Relaxed structures from a DFT study of one W atom on free-standing monolayer h-BN with a six-atom hole (one ring) whose 6 rim atoms each carry one H

They can include metastable forms and reference structures, such as a clean host or a free molecule. Learned potentials proposed many of the starting structures, and made any amorphous part.

A slab (B33H6N33W, net moment 2 μB), relaxed in r2SCAN+rVV10:
73
Lattice="14.9964 0 0 -7.4982 12.9873 0 0 0 14" pbc="T T F"
H 13.512 0.874 5.764
H 0.019 1.97 5.889
H 5.816 12.012 5.881
N 11.244 0.736 6.015
B 12.482 1.469 6.001
N 12.498 2.908 6.017
N 0.009 2.972 5.976
B -1.246 3.639 6.024
N 4.944 11.519 5.969
B 3.739 12.273 6.02
N 8.75 0.736 6.134
B 9.996 1.458 6.089
N 2.513 2.902 6.144
N 10.002 2.901 6.114
B 1.26 3.635 6.087
B 11.248 3.628 6.09
N -1.247 5.077 6.102
N 1.259 5.075 6.14
N 11.251 5.068 6.134
B -2.496 5.792 6.141
B 0.006 5.792 6.137
N 3.748 9.385 6.137
N 6.256 9.386 6.137
B 2.5 10.112 6.135
B 4.995 10.104 6.081
N 2.493 11.555 6.1
B 1.25 12.279 6.14
N 3.757 0.744 6.241
N 6.256 0.737 6.206
H 1.495 0.881 6.213
B 2.534 1.477 6.199
B 5.011 1.461 6.215
B 7.504 1.458 6.173
N 5.008 2.902 6.195
N 7.505 2.901 6.176
B 3.762 3.627 6.173
B 6.258 3.623 6.187
B 8.753 3.622 6.157
N 3.758 5.067 6.173
N 6.256 5.064 6.185
N 8.754 5.064 6.175
B 2.507 5.79 6.168
B 5.006 5.785 6.18
B 7.505 5.783 6.186
B 10.003 5.786 6.172
N -2.494 7.231 6.185
N 0.005 7.233 6.173
N 2.504 7.23 6.178
N 5.004 7.226 6.171
N 7.504 7.225 6.192
N 10.003 7.227 6.204
B -3.743 7.949 6.212
B 3.752 7.947 6.166
B 6.253 7.942 6.169
B 8.754 7.943 6.212
B -1.245 7.952 6.19
B 1.254 7.952 6.177
N -3.74 9.388 6.243
N -1.244 9.394 6.211
N 1.252 9.393 6.172
N 8.748 9.388 6.236
B -2.493 10.115 6.236
B 0.004 10.115 6.19
B 7.501 10.08 6.191
H 7.498 11.278 6.201
N -2.487 11.559 6.244
N 0.004 11.558 6.185
B -1.242 12.28 6.213
B -4.988 10.111 6.269
N -4.939 11.527 6.314
H -5.81 12.03 6.339
B -3.737 12.278 6.271
W 13.6 0.823 8.236

A slab (B33H6N33W, net moment 4 μB), relaxed in r2SCAN+rVV10:
73
Lattice="14.9964 0 0 -7.4982 12.9873 0 0 0 14" pbc="T T F"
H 7.497 11.289 5.763
H -5.798 12.043 5.89
H 5.796 12.043 5.886
N 6.243 9.394 6.018
N 8.751 9.394 6.02
B -4.986 10.114 6.028
B 4.983 10.114 6.025
B 7.497 10.1 6.002
N -4.936 11.534 5.979
N 4.933 11.534 5.975
N 4.996 7.235 6.142
N 7.497 7.236 6.121
N 9.998 7.235 6.142
B -3.747 7.955 6.15
B 3.744 7.955 6.149
B 6.244 7.952 6.095
B 8.749 7.952 6.095
N -3.742 9.394 6.109
N 3.739 9.394 6.108
B -2.495 10.121 6.146
B 2.493 10.121 6.144
N -2.49 11.565 6.149
N 2.487 11.565 6.147
B -3.736 12.286 6.094
B 3.734 12.286 6.091
N 6.25 0.746 6.183
N 8.743 0.746 6.182
N 3.753 0.75 6.153
N 11.241 0.75 6.15
H 1.495 0.879 6.226
H 13.499 0.879 6.222
B 2.53 1.481 6.212
B 5.006 1.469 6.183
B 7.497 1.468 6.189
B 9.988 1.469 6.181
B 12.464 1.481 6.208
N 5.001 2.911 6.206
N 7.497 2.91 6.195
N 9.993 2.911 6.204
B 3.755 3.634 6.227
B 6.25 3.633 6.197
B 8.744 3.633 6.197
B 11.239 3.634 6.225
N 3.75 5.074 6.217
N 6.248 5.074 6.185
N 8.746 5.074 6.185
N 11.244 5.074 6.217
B -2.502 5.796 6.225
B 2.499 5.796 6.225
B 4.998 5.794 6.182
B 7.497 5.795 6.165
B 9.996 5.794 6.182
N -2.5 7.237 6.197
N -0.001 7.238 6.223
N 2.497 7.237 6.196
B -1.25 7.958 6.202
B 1.247 7.958 6.201
N -1.248 9.4 6.183
N 1.246 9.4 6.182
B -0.001 10.122 6.187
N -0.001 11.566 6.188
B -1.247 12.288 6.178
B 1.244 12.288 6.177
N 2.506 2.907 6.255
N 12.488 2.907 6.253
N -0.001 2.971 6.334
B -1.252 3.637 6.287
B 1.25 3.637 6.288
N -1.255 5.079 6.258
N 1.252 5.079 6.259
B -0.001 5.796 6.25
H -0.001 1.966 6.36
W 7.494 11.395 8.237

A slab (B33H6N33W), relaxed in r2SCAN+rVV10:
73
Lattice="14.9964 0 0 -7.4982 12.9873 0 0 0 14" pbc="T T F"
H 13.145 0.349 5.269
W 6.18 12.847 6.812
H -7.107 12.948 6.846
B 12.454 1.451 7.603
N 4.942 11.518 7.558
N 11.197 0.717 7.719
B 4.964 10.094 7.748
B 3.696 12.25 7.72
B 9.954 1.44 7.846
N 12.476 2.87 7.83
N 6.219 9.366 7.836
N 8.713 0.716 7.937
N 9.969 2.88 7.886
B -1.271 3.602 7.942
B 8.722 3.602 7.948
B 11.224 3.596 7.895
N 4.971 7.206 7.932
N 7.472 7.209 7.946
B 3.721 7.929 7.937
B 6.219 7.919 7.905
N 3.72 9.372 7.869
B 2.466 10.091 7.904
B 7.461 10.052 7.935
N 2.46 11.534 7.87
B 7.469 1.439 8.013
N -0.021 2.933 8.042
N 7.474 2.882 7.998
B 6.226 3.604 8.039
N -1.277 5.048 7.986
N 3.727 5.047 8.05
N 6.225 5.046 7.995
N 8.723 5.045 7.963
N 11.222 5.04 7.957
B -2.525 5.765 7.983
B -0.025 5.765 8.029
B 2.475 5.768 8.046
B 4.973 5.764 7.992
B 7.474 5.764 7.967
B 9.974 5.764 7.97
N -2.526 7.208 8.021
N -0.026 7.209 8.027
N 2.474 7.211 7.999
N 9.971 7.208 7.997
B -3.774 7.931 8.034
B -1.276 7.93 8.037
B 1.222 7.929 8.006
B 8.723 7.927 7.977
N 1.222 9.372 7.984
N 8.713 9.378 8.003
B -0.028 10.094 8.033
H 7.426 11.263 7.979
N -0.027 11.537 8.04
B 1.215 12.26 7.951
N 6.226 0.718 8.099
H -0.031 1.921 8.054
N 4.98 2.885 8.124
B 1.229 3.604 8.131
B 3.732 3.607 8.134
N 1.229 5.049 8.073
N -3.775 9.371 8.091
N -1.276 9.373 8.066
B -5.021 10.101 8.104
B -2.525 10.096 8.112
B -1.273 12.26 8.109
B 4.982 1.442 8.17
N 2.487 2.885 8.243
N -4.973 11.514 8.212
N -2.517 11.539 8.17
H -5.836 12.033 8.189
B -3.765 12.262 8.243
N 3.735 0.727 8.299
B 2.519 1.468 8.432
H 1.515 0.898 8.731

A slab (B33H6N33W), relaxed in r2SCAN+rVV10:
73
Lattice="14.9964 0 0 -7.4982 12.9873 0 0 0 14" pbc="T T F"
H 7.329 12.783 5.499
N -4.987 11.507 6.836
H -5.854 12.013 6.76
N 9.961 7.205 6.934
B -3.785 7.929 6.942
B 8.713 7.917 6.947
N -3.783 9.369 6.932
B -5.027 10.093 6.915
B -2.537 10.099 6.938
N -2.537 11.544 6.942
B -3.788 12.262 6.907
N 3.698 0.728 6.96
N 6.199 0.724 6.982
N 8.69 0.725 7.015
N 11.177 0.736 7.05
H 1.426 0.876 6.992
B 4.953 1.446 6.987
B 7.446 1.446 6.997
B 2.477 1.466 7.029
B 9.936 1.452 7.032
N 4.953 2.888 7.014
N 7.451 2.888 6.992
N 9.949 2.89 7.022
B 6.204 3.608 6.996
B 8.703 3.608 6.994
N 8.705 5.049 6.973
N 11.208 5.042 7.009
N 3.708 5.055 7.039
N 6.205 5.051 6.991
B -2.54 5.769 7.002
B -0.042 5.776 7.047
B 2.459 5.78 7.033
B 4.956 5.772 7.005
B 7.456 5.766 6.974
B 9.961 5.761 6.968
N -2.538 7.212 6.96
N -0.039 7.219 6.998
N 2.462 7.223 7.008
N 4.957 7.215 6.998
N 7.457 7.21 6.97
B -1.289 7.936 6.97
B 1.21 7.941 7
B 3.71 7.943 7.014
B 6.207 7.925 7.005
N -1.288 9.379 6.955
N 1.212 9.384 6.995
N 3.716 9.389 7.035
N 8.709 9.365 6.973
B -0.041 10.103 6.978
B 2.458 10.107 7.02
N -0.045 11.546 6.987
N 2.45 11.549 7.03
B -1.294 12.267 6.971
B 1.198 12.272 7.012
B 3.688 12.28 7.048
W 6.482 12.78 6.994
B 12.467 1.418 7.067
N 2.459 2.888 7.13
N 12.459 2.867 7.128
B 3.709 3.613 7.06
B 11.21 3.595 7.053
N -1.293 5.057 7.057
N 1.213 5.063 7.071
N 6.21 9.372 7.079
B 4.962 10.114 7.07
N 4.955 11.561 7.065
B -1.297 3.617 7.198
B 1.207 3.624 7.206
B 7.469 10.026 7.151
N -0.042 2.98 7.403
H 7.54 11.187 7.522
H -0.059 2.011 7.692
H 14.732 0.139 8.501

A slab (B33H6N33W, net moment 2 μB), relaxed in r2SCAN+rVV10:
73
Lattice="14.9964 0 0 -7.4982 12.9873 0 0 0 14" pbc="T T F"
H 5.676 11.86 5.496
H 1.51 0.855 6.02
N 4.972 11.487 6.135
B 2.533 1.444 6.213
N 3.756 0.712 6.297
N 11.246 0.705 6.312
N 2.508 2.869 6.315
B 4.993 10.035 6.292
B 3.738 12.246 6.272
N 6.254 0.706 6.386
N 8.748 0.705 6.381
H 13.509 0.837 6.436
B 5.005 1.429 6.354
B 7.496 1.428 6.389
B 9.986 1.432 6.362
B 12.455 1.453 6.402
H 0.027 1.924 6.432
N 0.004 2.93 6.415
N 5.004 2.87 6.362
N 7.5 2.87 6.393
N 9.996 2.87 6.398
N 12.49 2.869 6.437
B -1.244 3.599 6.439
B 1.256 3.599 6.373
B 3.756 3.592 6.362
B 6.251 3.592 6.386
B 8.745 3.596 6.408
B 11.238 3.602 6.423
N -1.253 5.04 6.443
N 1.253 5.04 6.402
N 3.751 5.032 6.392
N 6.25 5.032 6.398
N 8.747 5.035 6.427
N 11.242 5.04 6.439
B 4.999 5.749 6.392
B 0.001 5.757 6.434
B 2.5 5.753 6.405
B 7.498 5.757 6.423
B 9.992 5.767 6.44
N -0.001 7.2 6.447
N 2.497 7.194 6.422
N 4.995 7.189 6.38
N 7.497 7.196 6.439
B 1.248 7.917 6.434
B 3.746 7.904 6.402
B 6.248 7.905 6.389
N 3.741 9.348 6.382
N 6.243 9.344 6.376
N -1.249 9.363 6.447
N 1.25 9.362 6.427
B -2.502 10.085 6.437
B -0.002 10.083 6.434
B 2.496 10.076 6.394
N -4.941 11.496 6.377
N -2.489 11.528 6.395
N 0.005 11.527 6.421
N 2.504 11.526 6.385
H -5.822 11.993 6.408
B -3.743 12.246 6.351
B -1.247 12.248 6.4
B 1.248 12.249 6.403
B -2.501 5.761 6.451
N -2.501 7.2 6.462
N 9.99 7.208 6.456
B -3.752 7.923 6.467
B -1.252 7.921 6.456
B 8.737 7.939 6.472
N -3.748 9.359 6.465
N 8.725 9.383 6.54
B -5.004 10.084 6.477
B 7.464 10.108 6.667
W 6.907 12.103 7.462
H -6.87 12.78 8.504

A slab (B33H6N33W), relaxed in r2SCAN+rVV10:
73
Lattice="14.9964 0 0 -7.4982 12.9873 0 0 0 14" pbc="T T F"
H 7.433 12.379 5.656
H 1.544 0.877 6.399
H 5.799 11.968 6.439
H -0.001 1.944 6.629
B 2.582 1.458 6.726
N 0.018 2.948 6.712
N 4.947 11.505 6.733
N 2.526 2.876 6.771
B -1.23 3.613 6.845
B 1.268 3.613 6.765
N 3.774 0.715 6.902
B 5.03 1.442 6.95
N 5.021 2.882 6.91
N 12.517 2.876 6.919
B 3.78 3.611 6.86
B 6.273 3.608 6.928
B 8.767 3.606 6.947
B 11.264 3.604 6.923
N 3.776 5.05 6.883
N 6.271 5.048 6.909
N 8.769 5.046 6.926
N 11.269 5.043 6.915
N -1.23 5.052 6.897
N 1.277 5.051 6.856
B -2.478 5.768 6.929
B 0.023 5.77 6.902
B 2.524 5.772 6.896
B 5.027 5.779 6.901
B 7.52 5.772 6.918
B 10.02 5.765 6.928
N 5.029 7.221 6.908
N 7.521 7.211 6.919
N 10.024 7.203 6.949
B 3.774 7.933 6.949
B 6.282 7.955 6.902
N 6.289 9.403 6.885
B 5.018 10.091 6.861
B 3.759 12.255 6.91
N 6.269 0.718 7.019
N 8.766 0.718 7.011
N 11.267 0.721 6.956
B 7.519 1.44 7
B 10.012 1.441 6.971
B 12.488 1.452 7.006
N 7.518 2.882 6.961
N 10.017 2.882 6.952
N -2.475 7.207 6.97
N 0.023 7.211 6.966
N 2.523 7.21 6.954
B -3.726 7.923 6.982
B -1.227 7.93 6.996
B 1.273 7.932 6.986
B 8.772 7.926 6.955
N -3.721 9.365 7.026
N -1.228 9.373 7.044
N 1.27 9.373 7.032
N 3.767 9.369 6.969
N 8.778 9.357 7.005
B -4.972 10.075 7.044
B -2.478 10.091 7.047
B 2.521 10.094 7.01
B 7.543 10.145 6.993
N -2.486 11.539 7.048
N 2.511 11.539 7.027
B -3.742 12.249 7.014
B -1.233 12.26 7.047
B 1.266 12.26 7.046
B 0.021 10.094 7.054
N -4.984 11.527 7.091
N 0.015 11.539 7.068
H 13.528 0.847 7.157
W -6.813 12.238 7.187
H 7.45 11.196 8.344

A slab (B33H6N33W), relaxed in r2SCAN+rVV10:
73
Lattice="14.9964 0 0 -7.4982 12.9873 0 0 0 14" pbc="T T F"
H 7.423 12.651 5.855
H 13.4 0.888 6.173
H -0.007 2.023 6.686
N -0.014 2.984 6.989
N 2.484 2.89 7.243
B -1.274 3.612 7.214
B 1.233 3.63 7.195
H -5.833 11.999 7.212
N 3.722 0.727 7.346
B 12.51 1.387 7.292
B 2.503 1.467 7.318
N 12.494 2.853 7.287
B 3.736 3.614 7.321
W 6.53 12.735 7.309
N 6.224 0.721 7.41
N 8.719 0.72 7.43
N 11.207 0.717 7.358
H 1.447 0.875 7.397
B 4.98 1.445 7.363
B 7.475 1.442 7.413
B 9.972 1.44 7.387
N 4.98 2.888 7.354
N 7.479 2.886 7.402
N 9.98 2.882 7.385
B 6.233 3.607 7.393
B 8.733 3.603 7.409
B 11.243 3.583 7.368
N 8.731 5.047 7.436
N 11.234 5.035 7.419
N -1.27 5.051 7.379
N 1.236 5.061 7.366
N 3.733 5.054 7.38
N 6.231 5.051 7.423
B -2.518 5.764 7.443
B -0.021 5.773 7.408
B 2.483 5.778 7.419
B 4.982 5.772 7.431
N -4.966 11.505 7.362
B -3.765 12.26 7.392
B 3.708 12.266 7.449
B 7.483 5.767 7.457
B 9.985 5.76 7.452
N -2.519 7.208 7.507
N -0.02 7.214 7.487
N 2.482 7.218 7.493
N 4.98 7.215 7.491
N 7.479 7.213 7.511
N 9.979 7.208 7.494
B -3.765 7.928 7.519
B -1.27 7.933 7.51
B 1.228 7.936 7.507
B 3.73 7.939 7.517
B 6.228 7.927 7.537
B 8.73 7.926 7.522
N -3.766 9.369 7.531
N -1.271 9.376 7.522
N 1.227 9.378 7.528
N 3.73 9.383 7.549
B -5.009 10.096 7.497
B -2.519 10.098 7.507
B -0.023 10.099 7.516
B 2.474 10.101 7.527
N -2.517 11.542 7.469
N -0.026 11.542 7.492
N 2.466 11.541 7.496
N 4.969 11.551 7.495
B -1.272 12.265 7.458
B 1.22 12.266 7.471
N 6.226 9.376 7.628
N 8.721 9.382 7.577
B 4.972 10.115 7.568
B 7.472 10.044 7.728
H 7.512 11.218 8.146

A slab (B33H6N33W), relaxed in r2SCAN+rVV10:
73
Lattice="14.9964 0 0 -7.4982 12.9873 0 0 0 14" pbc="T T F"
H 5.258 11.73 5.82
H 7.531 12.638 5.789
H -0.058 1.995 6.717
H -5.822 12.017 6.711
N 4.962 11.558 6.793
N -0.007 2.994 6.882
N -4.951 11.55 6.934
N 11.237 0.742 7.024
B 12.578 1.376 7.029
N 12.505 2.855 7.02
B -1.267 3.633 7.001
B -5.021 10.137 7.045
B 4.963 10.077 7.014
B 3.682 12.312 7.001
N 8.731 0.753 7.136
B 7.481 1.479 7.148
B 9.985 1.475 7.081
N 2.485 2.913 7.147
N 7.486 2.921 7.13
N 9.987 2.911 7.079
B 1.231 3.645 7.061
B 3.737 3.642 7.146
B 6.238 3.645 7.139
B 8.739 3.642 7.102
B 11.255 3.607 7.056
N -1.274 5.08 7.106
N 3.733 5.083 7.146
N 6.235 5.088 7.126
N 8.732 5.085 7.092
N 11.233 5.066 7.077
B -2.521 5.798 7.115
B -0.025 5.798 7.146
B 4.983 5.804 7.134
B 7.485 5.814 7.105
B 9.983 5.807 7.083
N 4.978 7.249 7.125
N 7.477 7.259 7.094
N 9.967 7.26 7.085
B -3.774 7.969 7.13
B 6.23 7.976 7.096
B 8.715 8.009 7.073
N -3.771 9.408 7.141
N 3.715 9.4 7.125
N 6.214 9.423 7.071
N 8.695 9.465 7.06
B 2.465 10.124 7.149
B 7.441 10.251 7.145
N 2.47 11.571 7.131
B -3.763 12.295 7.103
N 3.727 0.76 7.168
N 6.232 0.756 7.17
B 2.509 1.494 7.242
B 4.985 1.48 7.162
N 4.986 2.922 7.157
N 1.233 5.087 7.15
B 2.478 5.8 7.171
N -2.525 7.243 7.155
N -0.025 7.244 7.187
N 2.475 7.243 7.192
B -1.277 7.964 7.184
B 1.222 7.961 7.197
B 3.723 7.952 7.157
N -1.273 9.409 7.204
N 1.224 9.408 7.198
B -2.526 10.131 7.178
B -0.029 10.13 7.21
N -2.513 11.577 7.192
N -0.022 11.575 7.213
B -1.272 12.299 7.2
B 1.218 12.301 7.17
W 6.764 12.599 7.296
H 1.458 0.891 7.43
H 7.442 11.174 8.211

A slab (B33H6N33W), relaxed in r2SCAN+rVV10:
73
Lattice="14.9964 0 0 -7.4982 12.9873 0 0 0 14" pbc="T T F"
H 7.282 12.739 5.826
H 13.385 1.021 6.353
H -5.828 11.997 7.2
N -4.965 11.496 7.342
B -3.768 12.25 7.446
W 6.517 12.745 7.35
N 3.716 0.716 7.502
N 6.22 0.712 7.548
N 11.204 0.713 7.539
B 4.975 1.435 7.543
B 12.509 1.387 7.538
B 8.726 7.915 7.546
N -3.77 9.36 7.533
N 8.718 9.371 7.549
B -5.011 10.086 7.474
B -2.521 10.088 7.534
N -2.52 11.532 7.518
B -1.275 12.255 7.548
N 8.714 0.711 7.576
H 1.442 0.85 7.579
B 7.47 1.432 7.566
B 9.968 1.432 7.571
B 2.497 1.451 7.586
N 4.973 2.876 7.577
N 7.473 2.876 7.568
N 9.973 2.874 7.593
B 3.728 3.6 7.625
B 6.226 3.596 7.573
B 8.727 3.594 7.58
B 11.236 3.575 7.641
N 3.726 5.041 7.617
N 6.225 5.04 7.576
N 8.724 5.038 7.579
N 11.227 5.027 7.631
B -2.524 5.758 7.629
B 2.476 5.766 7.626
B 4.975 5.76 7.586
B 7.476 5.756 7.571
B 9.979 5.75 7.587
N -2.524 7.202 7.595
N -0.024 7.206 7.621
N 2.478 7.209 7.606
N 4.975 7.204 7.579
N 7.474 7.203 7.565
N 9.974 7.198 7.555
B -3.77 7.92 7.564
B -1.274 7.924 7.595
B 1.224 7.927 7.607
B 3.726 7.931 7.596
B 6.223 7.917 7.581
N -1.274 9.367 7.567
N 1.225 9.369 7.592
N 3.728 9.375 7.6
N 6.224 9.367 7.633
B -0.026 10.09 7.577
B 2.471 10.093 7.591
B 4.971 10.109 7.604
N -0.029 11.533 7.571
N 2.464 11.533 7.581
N 4.968 11.547 7.558
B 1.217 12.258 7.576
B 3.705 12.261 7.557
N 12.487 2.846 7.687
N 2.477 2.872 7.686
N -1.277 5.046 7.674
N 1.23 5.047 7.67
B -0.026 5.763 7.661
B 7.471 10.032 7.697
B -1.282 3.602 7.77
B 1.225 3.607 7.77
N -0.025 2.957 7.94
H 7.528 11.214 8.078
H -0.053 1.972 8.174

A slab (B33H6N33W), relaxed in r2SCAN+rVV10:
73
Lattice="14.9964 0 0 -7.4982 12.9873 0 0 0 14" pbc="T T F"
H -0.058 1.974 5.841
H 7.514 11.218 5.878
N -0.028 2.957 6.078
B 1.223 3.609 6.231
N 12.486 2.846 6.338
N 2.477 2.874 6.291
B -1.283 3.603 6.253
B 3.728 3.602 6.349
N -1.278 5.047 6.345
N 1.228 5.049 6.334
B -0.027 5.764 6.349
N 6.221 9.368 6.333
B 7.467 10.034 6.254
N 3.717 0.717 6.435
N 6.219 0.713 6.418
N 8.714 0.712 6.425
H 1.442 0.853 6.381
B 4.975 1.436 6.412
B 7.47 1.434 6.419
B 9.967 1.433 6.441
B 2.497 1.452 6.371
N 4.973 2.878 6.389
N 7.472 2.877 6.417
N 9.972 2.875 6.419
B 6.226 3.598 6.402
B 8.726 3.595 6.416
B 11.235 3.575 6.376
N 3.725 5.043 6.364
N 6.224 5.041 6.398
N 8.723 5.039 6.407
N 11.226 5.028 6.376
B -2.526 5.759 6.377
B 2.475 5.767 6.367
B 4.974 5.761 6.389
B 7.475 5.757 6.402
B 9.978 5.751 6.4
N -2.525 7.203 6.394
N -0.025 7.207 6.381
N 2.477 7.21 6.387
N 4.973 7.205 6.396
N 7.473 7.204 6.395
N 9.973 7.2 6.411
B -3.772 7.921 6.402
B -1.275 7.925 6.394
B 1.223 7.928 6.39
B 3.724 7.932 6.389
B 6.221 7.918 6.384
B 8.725 7.916 6.406
N -3.771 9.361 6.41
N -1.275 9.368 6.407
N 1.223 9.37 6.402
N 3.726 9.376 6.389
N 8.716 9.372 6.384
B -5.013 10.088 6.447
B -2.523 10.089 6.418
B -0.027 10.091 6.407
B 2.47 10.094 6.405
B 4.969 10.109 6.38
N -2.52 11.533 6.425
N -0.03 11.534 6.411
N 2.462 11.533 6.421
N 4.966 11.547 6.437
B -1.275 12.256 6.416
B 1.216 12.258 6.42
B 3.703 12.262 6.45
N 11.203 0.713 6.479
B 12.508 1.387 6.48
B -3.768 12.252 6.476
N -4.968 11.499 6.551
W 6.516 12.743 6.642
H -5.832 12.002 6.672
H 13.387 1.008 7.655
H 7.29 12.725 8.159
